Relaxed surfaces of Ti4SiN3 (P63/mmc)

Miller indices refer to the conventional cell with roughly a = 3.0 Å, c = 22.6 Å. A slab's termination, or an adsorbate's site, needn't be the most stable one. Unless it was free, the lattice is the bulk crystal's, which may come from another functional.

A (0001) slab with H added as an adsorbate (HN24Si8Ti32), relaxed in RPBE with the first 32 atoms held:
65
Lattice="6.0409 0 0 -3.0205 5.2316 0 0 0 35.382" pbc="T T F"
Si 0 1.744 5.953
Si 3.02 1.744 5.953
Si -1.51 4.36 5.953
Si 1.51 4.36 5.953
Ti 0 0 8.152
Ti 3.02 0 8.152
Ti -1.51 2.616 8.152
Ti 1.51 2.616 8.152
N 1.51 0.872 9.29
N 4.531 0.872 9.29
N 0 3.488 9.29
N 3.02 3.488 9.29
Ti 0 1.744 10.525
Ti 3.02 1.744 10.525
Ti -1.51 4.36 10.525
Ti 1.51 4.36 10.525
N 0 0 11.781
N 3.02 0 11.781
N -1.51 2.616 11.781
N 1.51 2.616 11.781
Ti 1.51 0.872 13.037
Ti 4.531 0.872 13.037
Ti 0 3.488 13.037
Ti 3.02 3.488 13.037
N 0 1.744 14.257
N 3.02 1.744 14.257
N -1.51 4.36 14.257
N 1.51 4.36 14.257
Ti 0 0 15.42
Ti 3.02 0 15.42
Ti -1.51 2.616 15.42
Ti 1.51 2.616 15.42
Si 1.511 0.871 17.468
Si 4.53 0.871 17.468
Si 0 3.489 17.468
Si 3.02 3.488 17.468
Ti 0 0 19.519
Ti 3.02 0 19.52
Ti -1.51 2.616 19.519
Ti 1.51 2.616 19.519
N 0 1.744 20.69
N 3.02 1.744 20.689
N -1.51 4.36 20.689
N 1.51 4.36 20.689
Ti 1.512 0.871 21.904
Ti 4.529 0.871 21.904
Ti 0 3.489 21.904
Ti 3.02 3.488 21.901
N 3.02 0 23.154
N -1.511 2.616 23.152
N 1.511 2.616 23.152
N -3.02 5.231 23.152
Ti 0 1.744 24.417
Ti 3.02 1.753 24.424
Ti -1.518 4.355 24.424
Ti 1.518 4.355 24.424
N 1.514 0.87 25.659
N 4.527 0.87 25.659
N 0 3.492 25.659
N 3.02 3.488 25.656
Ti 0 0.013 26.762
Ti 3.02 0 26.762
Ti -1.499 2.609 26.762
Ti 1.499 2.609 26.762
H 0 1.744 27.775

A (0001) slab with H added as an adsorbate (HN24Si8Ti32), relaxed in RPBE with the first 32 atoms held:
65
Lattice="6.0409 0 0 -3.0205 5.2316 0 0 0 35.382" pbc="T T F"
Si 0 1.744 5.953
Si 3.02 1.744 5.953
Si -1.51 4.36 5.953
Si 1.51 4.36 5.953
Ti 0 0 8.152
Ti 3.02 0 8.152
Ti -1.51 2.616 8.152
Ti 1.51 2.616 8.152
N 1.51 0.872 9.29
N 4.531 0.872 9.29
N 0 3.488 9.29
N 3.02 3.488 9.29
Ti 0 1.744 10.525
Ti 3.02 1.744 10.525
Ti -1.51 4.36 10.525
Ti 1.51 4.36 10.525
N 0 0 11.781
N 3.02 0 11.781
N -1.51 2.616 11.781
N 1.51 2.616 11.781
Ti 1.51 0.872 13.037
Ti 4.531 0.872 13.037
Ti 0 3.488 13.037
Ti 3.02 3.488 13.037
N 0 1.744 14.257
N 3.02 1.744 14.257
N -1.51 4.36 14.257
N 1.51 4.36 14.257
Ti 0 0 15.42
Ti 3.02 0 15.42
Ti -1.51 2.616 15.42
Ti 1.51 2.616 15.42
Si 1.51 0.872 17.467
Si 4.531 0.871 17.467
Si 0.001 3.488 17.467
Si 3.02 3.488 17.467
Ti 0 0 19.518
Ti 3.02 0 19.518
Ti -1.51 2.616 19.517
Ti 1.51 2.616 19.518
N 0.001 1.743 20.688
N 3.019 1.743 20.688
N -1.51 4.361 20.688
N 1.51 4.36 20.689
Ti 1.51 0.872 21.904
Ti 4.531 0.872 21.9
Ti 0 3.488 21.9
Ti 3.021 3.488 21.9
N -1.51 2.616 23.145
N 1.51 2.617 23.153
N 0.001 5.231 23.153
N 3.019 5.231 23.153
Ti -0.017 1.754 24.418
Ti 3.038 1.754 24.418
Ti -1.51 4.34 24.418
Ti 1.51 4.36 24.426
N 1.51 0.872 25.583
N 4.531 0.873 25.68
N -0.001 3.487 25.68
N 3.021 3.487 25.68
Ti 0.033 0.019 26.775
Ti 2.987 0.019 26.775
Ti -1.51 2.616 26.758
Ti 1.51 2.577 26.775
H 1.51 0.872 27.933

A (0001) slab with H added as an adsorbate (HN24Si8Ti32), relaxed in RPBE with the first 32 atoms held:
65
Lattice="6.0409 0 0 -3.0205 5.2316 0 0 0 35.382" pbc="T T F"
Ti 0 0 6.129
Ti 3.02 0 6.129
Ti -1.51 2.616 6.129
Ti 1.51 2.616 6.129
N 1.51 0.872 7.231
N 4.531 0.872 7.231
N 0 3.488 7.231
N 3.02 3.488 7.231
Ti 0 1.744 8.471
Ti 3.02 1.744 8.471
Ti -1.51 4.36 8.471
Ti 1.51 4.36 8.471
N 0 0 9.74
N 3.02 0 9.74
N -1.51 2.616 9.74
N 1.51 2.616 9.74
Ti 1.51 0.872 10.995
Ti 4.531 0.872 10.995
Ti 0 3.488 10.995
Ti 3.02 3.488 10.995
N 0 1.744 12.216
N 3.02 1.744 12.216
N -1.51 4.36 12.216
N 1.51 4.36 12.216
Ti 0 0 13.379
Ti 3.02 0 13.379
Ti -1.51 2.616 13.379
Ti 1.51 2.616 13.379
Si 1.51 0.872 15.42
Si 4.531 0.872 15.42
Si 0 3.488 15.42
Si 3.02 3.488 15.42
Ti 0 0 17.473
Ti 3.02 0 17.468
Ti -1.51 2.616 17.473
Ti 1.51 2.616 17.473
N 0 1.744 18.643
N 3.02 1.743 18.639
N -1.51 4.36 18.639
N 1.51 4.36 18.639
Ti 1.512 0.871 19.858
Ti 4.529 0.871 19.858
Ti 0 3.489 19.858
Ti 3.02 3.488 19.866
N 0 0.003 21.116
N 3.02 0 21.11
N -1.508 2.615 21.116
N 1.508 2.615 21.116
Ti 0 1.744 22.39
Ti 3.02 1.759 22.368
Ti -1.523 4.352 22.368
Ti 1.523 4.352 22.368
N 1.487 0.885 23.602
N 4.554 0.885 23.602
N 0 3.461 23.602
N 3.02 3.488 23.632
Ti 3.02 0 24.605
Ti 1.521 2.622 24.809
Ti 4.52 2.622 24.809
Ti 3.02 5.219 24.809
Si 3.02 1.482 26.851
Si 0 1.744 26.881
Si -1.284 4.49 26.851
Si 1.284 4.49 26.851
H 0 1.744 28.369
